Relaxed structures: Fm-3m Pt(111) on F-43m AlSb(111)A

9 cells of Pt(111) on 4 of AlSb(111)A, with [01-1] along [10-1]; the film is strained by +4.4% and +4.4% in the plane and −5.0% along its normal. The learned potential PET-MAD placed the film on the substrate, for up to three pairs of terminations. DFT then relaxed up to 6 Å on each side of the interface, with the rest of the substrate held and the rest of the film rigid, and the same atoms of each slab alone.

The interface (Al28Pt54Sb28), relaxed in r2SCAN+rVV10:
110
Lattice="8.7189 0 0 -4.3594 7.5508 0 0 0 50.4" pbc="T T F"
Al 0.002 5.039 7.671
Sb 4.36 2.517 8.406
Sb 0.002 2.628 8.781
Sb -2.088 6.24 8.784
Sb 2.092 6.245 8.78
Al 0.003 0.008 9.339
Al 4.361 0.185 9.662
Al 2.34 3.688 9.657
Al 6.38 3.685 9.657
Sb 0.001 0 12.113
Sb 4.36 0.008 12.31
Sb 2.188 3.77 12.307
Sb 6.532 3.77 12.306
Al 2.18 1.258 13.133
Al 6.539 1.258 13.133
Al 0 5.034 13.133
Al 4.359 5.034 13.133
Sb 2.18 1.258 15.803
Sb 6.539 1.258 15.803
Sb 0 5.034 15.803
Sb 4.359 5.034 15.803
Al 0 2.517 16.693
Al 4.359 2.517 16.693
Al -2.18 6.292 16.693
Al 2.18 6.292 16.693
Sb 0 2.517 19.362
Sb 4.359 2.517 19.362
Sb -2.18 6.292 19.362
Sb 2.18 6.292 19.362
Al 0 0 20.252
Al 4.359 0 20.252
Al -2.18 3.775 20.252
Al 2.18 3.775 20.252
Sb 0 0 22.922
Sb 4.359 0 22.922
Sb -2.18 3.775 22.922
Sb 2.18 3.775 22.922
Al 2.18 1.258 23.812
Al 6.539 1.258 23.812
Al 0 5.034 23.812
Al 4.359 5.034 23.812
Sb -0.01 5.038 26.448
Sb 2.127 1.262 26.501
Sb 6.623 1.302 26.515
Sb 4.41 5.084 26.456
Al 4.355 2.513 27.269
Al 2.176 6.294 27.284
Al -2.114 6.306 27.538
Al 0.055 2.615 27.619
Sb 5.08 3.729 29.672
Sb 4.167 0.799 29.76
Sb 1.651 5.512 29.926
Sb 4.443 7.314 29.906
Al -1.135 2.633 30.043
Al 1.588 2.514 30.093
Al -1.651 5.729 30.069
Pt 5.846 1.728 31.614
Pt 0.027 6.586 31.764
Pt 0.024 1.548 31.915
Pt 2.895 1.54 31.938
Pt 2.92 6.649 31.929
Pt 1.445 3.999 32.046
Pt -1.365 4.158 31.964
Pt -2.903 6.573 32.017
Pt 4.233 4.127 32.066
Pt 7.208 2.403 34.122
Pt 1.41 7.501 34.103
Pt 1.44 2.377 34.2
Pt 4.356 2.392 34.178
Pt 5.802 4.921 34.208
Pt -0.006 4.992 34.205
Pt 2.859 4.976 34.219
Pt -1.432 7.429 34.168
Pt 4.289 7.461 34.202
Pt 1.442 0.727 36.325
Pt 4.34 0.737 36.333
Pt 7.225 0.755 36.334
Pt -0.027 3.245 36.316
Pt 5.798 3.249 36.334
Pt 2.883 3.255 36.333
Pt -1.479 5.776 36.342
Pt 1.435 5.806 36.345
Pt 4.34 5.773 36.347
Pt -0.027 1.582 38.461
Pt 2.88 1.582 38.461
Pt 5.786 1.582 38.461
Pt -1.48 4.099 38.461
Pt 1.426 4.099 38.461
Pt 4.333 4.099 38.461
Pt -2.933 6.616 38.461
Pt -0.027 6.616 38.461
Pt 2.88 6.616 38.461
Pt 1.426 2.423 40.595
Pt 4.332 2.423 40.595
Pt 7.238 2.423 40.595
Pt -0.027 4.94 40.595
Pt 2.879 4.94 40.595
Pt 5.785 4.94 40.595
Pt -1.481 7.457 40.595
Pt 1.426 7.457 40.595
Pt 4.332 7.457 40.595
Pt 1.425 0.749 42.761
Pt 4.331 0.749 42.761
Pt 7.237 0.749 42.761
Pt -0.028 3.266 42.761
Pt 2.878 3.266 42.761
Pt 5.784 3.266 42.761
Pt -1.482 5.783 42.761
Pt 1.425 5.783 42.761
Pt 4.331 5.783 42.761

The strained slab of Fm-3m Pt(111) alone (Pt54), relaxed in r2SCAN+rVV10:
54
Lattice="8.7189 0 0 -4.3594 7.5508 0 0 0 24" pbc="T T F"
Pt -0.018 1.602 6.659
Pt 2.889 1.602 6.659
Pt 5.795 1.602 6.659
Pt -1.471 4.119 6.659
Pt 1.436 4.119 6.659
Pt 4.342 4.119 6.659
Pt -2.924 6.636 6.659
Pt -0.018 6.636 6.659
Pt 2.889 6.636 6.659
Pt 1.447 2.432 8.83
Pt 4.353 2.432 8.83
Pt 7.26 2.432 8.83
Pt -0.006 4.949 8.83
Pt 2.9 4.949 8.83
Pt 5.806 4.949 8.83
Pt -1.459 7.466 8.83
Pt 1.447 7.466 8.83
Pt 4.353 7.466 8.83
Pt 1.448 0.752 10.945
Pt 4.354 0.752 10.945
Pt 7.261 0.752 10.945
Pt -0.005 3.269 10.945
Pt 2.901 3.269 10.945
Pt 5.807 3.269 10.945
Pt -1.458 5.786 10.945
Pt 1.448 5.786 10.945
Pt 4.354 5.786 10.945
Pt -0.012 1.595 13.072
Pt 2.894 1.595 13.072
Pt 5.801 1.595 13.072
Pt -1.465 4.112 13.072
Pt 1.441 4.112 13.072
Pt 4.347 4.112 13.072
Pt -2.918 6.629 13.072
Pt -0.012 6.629 13.072
Pt 2.894 6.629 13.072
Pt 1.44 2.436 15.206
Pt 4.347 2.436 15.206
Pt 7.253 2.436 15.206
Pt -0.013 4.953 15.206
Pt 2.894 4.953 15.206
Pt 5.8 4.953 15.206
Pt -1.466 7.47 15.206
Pt 1.44 7.47 15.206
Pt 4.347 7.47 15.206
Pt 1.439 0.762 17.371
Pt 4.346 0.762 17.371
Pt 7.252 0.762 17.371
Pt -0.014 3.279 17.371
Pt 2.893 3.279 17.371
Pt 5.799 3.279 17.371
Pt -1.467 5.796 17.371
Pt 1.439 5.796 17.371
Pt 4.346 5.796 17.371

The interface (Al28Pt54Sb28), relaxed in r2SCAN+rVV10:
110
Lattice="8.7189 0 0 -4.3594 7.5508 0 0 0 50.4" pbc="T T F"
Sb 4.359 2.458 7.3
Sb -2.126 6.327 7.305
Sb 2.126 6.329 7.308
Al 4.357 0.007 8.468
Al 2.756 4.11 8.54
Al 5.966 4.109 8.542
Al 4.362 6.901 8.541
Sb 0.003 0.021 11.13
Sb 4.361 0.006 11.148
Sb -2.167 3.775 11.131
Sb 2.175 3.778 11.131
Al 2.193 1.262 12.018
Al 6.529 1.259 12.017
Al 4.364 5.043 12.028
Al 0.002 5.053 12.017
Sb 2.18 1.258 14.697
Sb 6.539 1.258 14.697
Sb 0 5.034 14.697
Sb 4.359 5.034 14.697
Al 0 2.517 15.586
Al 4.359 2.517 15.586
Al -2.18 6.292 15.586
Al 2.18 6.292 15.586
Sb 0 2.517 18.256
Sb 4.359 2.517 18.256
Sb -2.18 6.292 18.256
Sb 2.18 6.292 18.256
Al 0 0 19.146
Al 4.359 0 19.146
Al -2.18 3.775 19.146
Al 2.18 3.775 19.146
Sb 0 0 21.816
Sb 4.359 0 21.816
Sb -2.18 3.775 21.816
Sb 2.18 3.775 21.816
Al 2.18 1.258 22.705
Al 6.539 1.258 22.705
Al 0 5.034 22.705
Al 4.359 5.034 22.705
Sb 2.18 1.258 25.375
Sb 6.539 1.258 25.375
Sb 0 5.034 25.375
Sb 4.359 5.034 25.375
Al -2.169 6.285 26.225
Al 2.179 6.3 26.234
Al 0.005 2.503 26.298
Al 4.329 2.532 26.337
Al 2.993 3.306 28.448
Sb 0.559 2.271 28.946
Sb 2.497 6.046 28.868
Sb -1.957 6.071 28.879
Sb 6.255 1.312 30.246
Al -0.913 3.968 30.443
Al 0.263 6.5 30.419
Al -3.847 7.393 30.365
Sb 4.52 4.062 30.543
Pt 4.669 0.576 32.249
Pt 6.313 3.119 32.243
Pt 7.718 0.572 32.264
Pt 0.474 3.027 32.315
Pt 1.868 5.588 32.277
Pt 1.861 0.584 32.374
Pt 3.157 2.992 32.414
Pt -0.987 5.585 32.35
Pt 4.746 5.777 32.39
Pt -1.067 2.263 34.544
Pt 4.778 2.255 34.534
Pt -2.514 4.763 34.544
Pt 1.849 7.285 34.517
Pt 1.838 2.22 34.642
Pt 0.441 4.744 34.559
Pt 3.299 4.756 34.563
Pt -3.991 7.325 34.578
Pt -1.008 7.281 34.553
Pt 0.358 1.411 36.745
Pt 3.32 1.403 36.722
Pt 6.202 1.412 36.684
Pt -1.062 3.939 36.698
Pt 1.854 3.931 36.736
Pt 4.756 3.935 36.716
Pt 0.405 6.437 36.702
Pt 3.298 6.449 36.696
Pt -2.508 6.455 36.71
Pt 1.852 0.571 38.836
Pt 4.758 0.571 38.836
Pt 7.665 0.571 38.836
Pt 0.399 3.087 38.836
Pt 3.305 3.087 38.836
Pt 6.212 3.087 38.836
Pt -1.054 5.604 38.836
Pt 1.852 5.604 38.836
Pt 4.758 5.604 38.836
Pt -1.053 2.25 40.97
Pt 1.853 2.25 40.97
Pt 4.76 2.25 40.97
Pt -2.506 4.767 40.97
Pt 0.4 4.767 40.97
Pt 3.307 4.767 40.97
Pt -3.959 7.284 40.97
Pt -1.053 7.284 40.97
Pt 1.853 7.284 40.97
Pt 0.403 1.414 43.136
Pt 3.31 1.414 43.136
Pt 6.216 1.414 43.136
Pt -1.05 3.931 43.136
Pt 1.857 3.931 43.136
Pt 4.763 3.931 43.136
Pt -2.503 6.448 43.136
Pt 0.403 6.448 43.136
Pt 3.31 6.448 43.136
